Relaxed structures: Fm-3m Pt(110) on F-43m CdTe(110)

8 cells of Pt(110) on 3 of CdTe(110), with [001] along [1-1-2]; the film is strained by +1.6% and +1.6% in the plane and −1.6% along its normal. The learned potential PET-MAD placed the film on the substrate, for up to three pairs of terminations. DFT then relaxed up to 6 Å on each side of the interface, with the rest of the substrate held and the rest of the film rigid, and the same atoms of each slab alone.

The interface (Cd30Pt72Te30), relaxed in r2SCAN+rVV10:
132
Lattice="4.6152 6.5269 0 -9.2304 6.5269 0 0 0 48" pbc="T T F"
Te -4.618 5.041 7.315
Te -0.002 5.041 7.315
Te -4.618 11.568 7.315
Cd -2.311 3.733 8.121
Cd 2.304 3.733 8.121
Cd -2.311 10.26 8.121
Cd -4.616 6.459 9.735
Cd -0.001 6.459 9.735
Cd -4.616 12.986 9.735
Te -6.926 8.105 9.863
Te -2.31 8.105 9.863
Te 2.305 8.106 9.863
Cd -2.308 3.264 12.126
Cd 2.308 3.264 12.126
Te -4.615 4.895 12.126
Te 0 4.895 12.126
Cd -2.308 9.79 12.126
Te -4.615 11.422 12.126
Cd 0 0 14.433
Te -2.308 1.632 14.433
Cd -4.615 6.527 14.433
Cd 0 6.527 14.433
Te -6.923 8.159 14.433
Te -2.308 8.159 14.433
Cd -2.308 3.264 16.741
Cd 2.308 3.264 16.741
Te -4.615 4.895 16.741
Te 0 4.895 16.741
Cd -2.308 9.79 16.741
Te -4.615 11.422 16.741
Cd 0 0 19.049
Te -2.308 1.632 19.049
Cd -4.615 6.527 19.049
Cd 0 6.527 19.049
Te -6.923 8.159 19.049
Te -2.308 8.159 19.049
Cd -2.308 3.264 21.356
Cd 2.308 3.263 21.356
Te -4.615 4.895 21.356
Te 0 4.895 21.356
Cd -2.308 9.79 21.356
Te -4.615 11.422 21.356
Cd 0 0 23.664
Te -2.308 1.632 23.664
Cd -4.615 6.527 23.664
Cd 0 6.527 23.664
Te -6.923 8.159 23.664
Te -2.308 8.159 23.664
Cd -2.181 3.445 25.731
Te -4.674 4.654 25.752
Te 0.174 4.9 25.925
Cd -6.624 9.94 25.904
Cd -2.564 9.822 25.992
Te -4.565 11.783 26.192
Te -6.199 7.741 27.671
Cd 0.226 0.819 28.458
Cd -4.99 4.76 28.522
Cd 0.21 5.933 28.51
Te -2.396 7.982 28.502
Te -2.315 2.804 28.627
Pt -0.071 8.572 29.743
Pt -2.411 5.319 29.78
Pt 2.335 6.955 29.835
Pt -4.626 7.158 29.751
Pt -0.11 3.582 29.883
Pt -2.463 10.212 29.884
Pt -7.016 8.652 29.956
Pt -4.707 11.75 30.04
Pt 2.164 4.547 31.161
Pt -6.963 6.133 31.151
Pt -0.063 1.2 31.303
Pt -2.441 2.878 31.331
Pt -4.714 4.519 31.254
Pt -0.081 6.129 31.253
Pt -2.369 7.736 31.284
Pt -4.727 9.414 31.285
Pt -0.075 3.674 32.645
Pt -2.403 5.322 32.637
Pt 2.225 6.934 32.64
Pt -4.724 6.963 32.584
Pt -7.008 8.6 32.633
Pt -0.108 8.579 32.63
Pt -2.407 10.249 32.636
Pt -4.692 11.853 32.698
Pt -0.083 1.251 34.006
Pt -2.408 2.879 33.992
Pt -4.708 4.513 33.975
Pt 2.212 4.515 33.976
Pt -0.092 6.133 33.975
Pt -6.985 6.157 33.978
Pt -2.397 7.775 33.972
Pt -4.708 9.394 33.999
Pt -0.088 3.695 35.365
Pt -2.396 5.326 35.365
Pt -4.703 6.958 35.365
Pt 2.22 6.958 35.365
Pt -7.011 8.59 35.365
Pt -0.088 8.59 35.365
Pt -2.396 10.221 35.365
Pt -4.703 11.853 35.365
Pt -0.086 1.248 36.702
Pt -2.393 2.88 36.702
Pt -4.701 4.512 36.702
Pt 2.222 4.512 36.702
Pt -7.008 6.143 36.702
Pt -0.086 6.143 36.702
Pt -2.393 7.775 36.702
Pt -4.701 9.407 36.702
Pt -0.082 3.698 38.048
Pt -2.39 5.33 38.048
Pt -4.698 6.961 38.048
Pt 2.225 6.961 38.048
Pt -7.005 8.593 38.048
Pt -0.082 8.593 38.048
Pt -2.39 10.225 38.048
Pt -4.698 11.857 38.048
Pt -0.075 1.252 39.554
Pt -2.383 2.884 39.554
Pt -4.69 4.516 39.554
Pt 2.233 4.516 39.554
Pt -6.998 6.147 39.554
Pt -0.075 6.147 39.554
Pt -2.383 7.779 39.554
Pt -4.69 9.411 39.554
Pt -0.072 3.699 40.673
Pt -2.38 5.331 40.673
Pt -4.687 6.963 40.673
Pt 2.235 6.963 40.673
Pt -6.995 8.595 40.673
Pt -0.072 8.595 40.673
Pt -2.38 10.226 40.673
Pt -4.687 11.858 40.673

The strained slab of Fm-3m Pt(110) alone (Pt72), relaxed in r2SCAN+rVV10:
72
Lattice="4.6152 6.5269 0 -9.2304 6.5269 0 0 0 24" pbc="T T F"
Pt -0.034 3.684 6.703
Pt -2.343 5.317 6.703
Pt -4.65 6.948 6.703
Pt 2.272 6.949 6.703
Pt -6.959 8.58 6.703
Pt -0.035 8.579 6.703
Pt -2.343 10.212 6.703
Pt -4.65 11.843 6.703
Pt -0.047 1.241 7.817
Pt -2.354 2.874 7.817
Pt -4.661 4.505 7.817
Pt 2.262 4.505 7.817
Pt -6.968 6.136 7.817
Pt -0.046 6.136 7.817
Pt -2.354 7.769 7.817
Pt -4.662 9.4 7.817
Pt -0.076 3.7 9.328
Pt -2.383 5.332 9.328
Pt -4.691 6.964 9.328
Pt 2.232 6.964 9.328
Pt -6.999 8.595 9.328
Pt -0.076 8.596 9.328
Pt -2.383 10.227 9.328
Pt -4.691 11.859 9.328
Pt -0.083 1.255 10.635
Pt -2.39 2.886 10.635
Pt -4.698 4.518 10.635
Pt 2.225 4.518 10.635
Pt -7.006 6.15 10.635
Pt -0.083 6.15 10.635
Pt -2.39 7.781 10.635
Pt -4.698 9.413 10.635
Pt -0.083 3.701 12.014
Pt -2.39 5.333 12.014
Pt -4.698 6.964 12.014
Pt 2.225 6.964 12.014
Pt -7.006 8.596 12.014
Pt -0.083 8.596 12.014
Pt -2.39 10.228 12.014
Pt -4.698 11.859 12.014
Pt -0.081 1.254 13.351
Pt -2.388 2.886 13.351
Pt -4.696 4.518 13.351
Pt 2.227 4.518 13.351
Pt -7.003 6.149 13.351
Pt -0.081 6.15 13.351
Pt -2.388 7.781 13.351
Pt -4.696 9.413 13.351
Pt -0.077 3.704 14.697
Pt -2.385 5.336 14.697
Pt -4.693 6.968 14.697
Pt 2.23 6.968 14.697
Pt -7 8.599 14.697
Pt -0.077 8.599 14.697
Pt -2.385 10.231 14.697
Pt -4.693 11.863 14.697
Pt -0.07 1.258 16.203
Pt -2.378 2.89 16.203
Pt -4.685 4.522 16.203
Pt 2.238 4.522 16.203
Pt -6.993 6.154 16.203
Pt -0.07 6.154 16.203
Pt -2.378 7.785 16.203
Pt -4.685 9.417 16.203
Pt -0.067 3.706 17.322
Pt -2.375 5.337 17.322
Pt -4.682 6.969 17.322
Pt 2.241 6.969 17.322
Pt -6.99 8.601 17.322
Pt -0.067 8.601 17.322
Pt -2.375 10.233 17.322
Pt -4.682 11.864 17.322
